Relaxed structures: Cmcm ZrTe5(010) on Fm-3m Au(111)

2 cells of ZrTe5(010) on 14 of Au(111), with [100] along [2-31]; the film is strained by −2.6% and −4.2% in the plane and +1.9% along its normal. The learned potential PET-MAD placed the film on the substrate, for up to three pairs of terminations. DFT then relaxed up to 6 Å on each side of the interface, with the rest of the substrate held and the rest of the film rigid, and the same atoms of each slab alone.

The interface (70 Au, 40 Te and 8 Zr atoms), relaxed in r2SCAN+rVV10:
118
Lattice="-1.4537 7.5535 0 -13.0831 -2.5178 0 0 0 38.4" pbc="T T F"
Au -13.082 -0.842 6.826
Au -10.174 -0.842 6.826
Au -7.267 -0.842 6.826
Au -11.628 1.676 6.826
Au -8.721 1.676 6.826
Au -5.813 1.676 6.826
Au -2.906 1.676 6.826
Au -13.082 4.194 6.826
Au -10.174 4.194 6.826
Au -7.267 4.194 6.826
Au -4.36 4.194 6.826
Au -1.452 4.194 6.826
Au -5.813 6.712 6.826
Au -2.906 6.712 6.826
Au -11.629 -0.004 9.254
Au -8.722 -0.004 9.254
Au -5.815 -0.004 9.254
Au -2.907 -0.004 9.254
Au -13.083 2.514 9.254
Au -10.176 2.514 9.254
Au -7.268 2.514 9.254
Au -4.361 2.514 9.254
Au -1.454 2.514 9.254
Au -11.629 5.032 9.254
Au -8.722 5.032 9.254
Au -5.815 5.032 9.254
Au -2.907 5.032 9.254
Au -1.454 7.55 9.254
Au -11.629 -1.679 11.625
Au -8.722 -1.679 11.625
Au -13.083 0.839 11.625
Au -10.176 0.839 11.625
Au -7.268 0.839 11.625
Au -4.361 0.839 11.625
Au -1.454 0.839 11.625
Au -11.629 3.357 11.625
Au -8.722 3.357 11.625
Au -5.815 3.357 11.625
Au -2.907 3.357 11.625
Au -7.268 5.875 11.625
Au -4.361 5.875 11.625
Au -1.454 5.875 11.625
Au -2.869 1.681 13.93
Au -7.313 4.191 13.94
Au -4.357 4.22 13.95
Au -13.049 -0.859 13.971
Au -10.182 -0.86 13.996
Au -7.3 -0.852 13.968
Au -4.366 -0.82 13.986
Au -11.628 1.655 13.993
Au -8.761 1.658 13.978
Au -5.854 1.682 13.952
Au -13.06 4.179 13.989
Au -10.204 4.177 13.983
Au -1.425 4.192 13.967
Au -2.868 6.697 13.97
Au -4.333 2.49 16.188
Au -5.877 5.032 16.241
Au -5.914 -0.002 16.295
Au -2.797 -0.005 16.264
Au -7.36 2.493 16.334
Au -1.353 2.528 16.328
Au -2.811 5.016 16.335
Au -8.793 -0.006 16.427
Au -13.02 2.515 16.425
Au -10.194 2.514 16.442
Au -14.441 5.033 16.398
Au -8.805 5.023 16.363
Au -11.611 -0.008 16.454
Au -11.623 5.029 16.473
Te -6.207 3.948 18.907
Te -5.525 0.147 19.035
Te -2.771 0.653 18.995
Te -3.435 4.475 19.04
Te -11.128 1.025 20.063
Te -11.848 4.802 20.061
Zr -4.507 2.313 20.7
Zr -5.236 6.065 20.723
Te -8.287 -0.385 20.79
Te -9.016 3.391 20.781
Te -13.128 -1.32 20.889
Te -13.86 2.463 20.9
Te -6.981 1.842 22.138
Te -7.716 5.599 22.146
Te -2.08 2.753 22.24
Te -2.811 6.543 22.259
Zr -10.686 -0.848 22.408
Zr -11.408 2.93 22.408
Te -4.214 0.404 22.963
Te -4.957 4.165 22.974
Te -12.404 0.782 24.154
Te -9.681 1.301 24.157
Te -13.131 4.558 24.154
Te -10.408 5.078 24.157
Te -5.865 2.035 26.284
Te -3.141 2.562 26.284
Te -6.592 5.811 26.284
Te -3.868 6.339 26.284
Te -10.704 -0.848 27.62
Te -11.431 2.929 27.62
Zr -4.14 0.409 28.01
Zr -4.867 4.186 28.01
Te -13.456 0.584 28.315
Te -8.639 1.507 28.298
Te -14.183 4.361 28.315
Te -9.366 5.284 28.298
Te -6.57 -0.053 29.58
Te -1.717 0.883 29.586
Te -7.297 3.724 29.58
Te -2.444 4.66 29.586
Zr -11.046 1.047 29.924
Zr -11.773 4.824 29.924
Te -4.522 2.293 30.313
Te -5.249 6.07 30.313
Te -12.047 -1.102 31.648
Te -9.317 -0.579 31.647
Te -12.774 2.675 31.648
Te -10.044 3.198 31.647

The strained slab of Cmcm ZrTe5(010) alone (40 Te and 8 Zr atoms), relaxed in r2SCAN+rVV10:
48
Lattice="-1.4537 7.5535 0 -13.0831 -2.5178 0 0 0 25.92" pbc="T T F"
Te -5.455 0.159 6.546
Te -6.183 3.937 6.546
Te -2.754 0.679 6.556
Te -3.48 4.457 6.556
Te -11.024 1.044 7.855
Te -11.751 4.821 7.855
Zr -4.475 2.307 8.294
Zr -5.201 6.083 8.295
Te -13.088 -1.311 8.603
Te -8.227 -0.375 8.58
Te -13.815 2.466 8.604
Te -8.954 3.402 8.58
Te -6.915 1.837 9.846
Te -7.642 5.614 9.846
Te -2.047 2.773 9.87
Te -2.773 6.55 9.87
Zr -10.651 -0.844 10.155
Zr -11.378 2.933 10.155
Te -4.12 0.416 10.583
Te -4.846 4.193 10.583
Te -12.374 0.785 11.89
Te -9.651 1.304 11.894
Te -13.101 4.562 11.89
Te -10.378 5.081 11.894
Te -5.835 2.038 14.021
Te -3.111 2.565 14.021
Te -6.562 5.815 14.021
Te -3.838 6.342 14.021
Te -10.674 -0.845 15.357
Te -11.401 2.932 15.357
Zr -4.11 0.412 15.747
Zr -4.837 4.189 15.747
Te -8.61 1.51 16.035
Te -9.336 5.287 16.035
Te -13.426 0.587 16.052
Te -14.153 4.364 16.052
Te -6.54 -0.05 17.316
Te -1.688 0.886 17.323
Te -7.267 3.727 17.316
Te -2.414 4.663 17.323
Zr -11.016 1.05 17.661
Zr -11.743 4.827 17.661
Te -4.492 2.296 18.049
Te -5.219 6.073 18.049
Te -12.017 -1.098 19.385
Te -9.288 -0.576 19.384
Te -12.744 2.678 19.385
Te -10.014 3.201 19.384
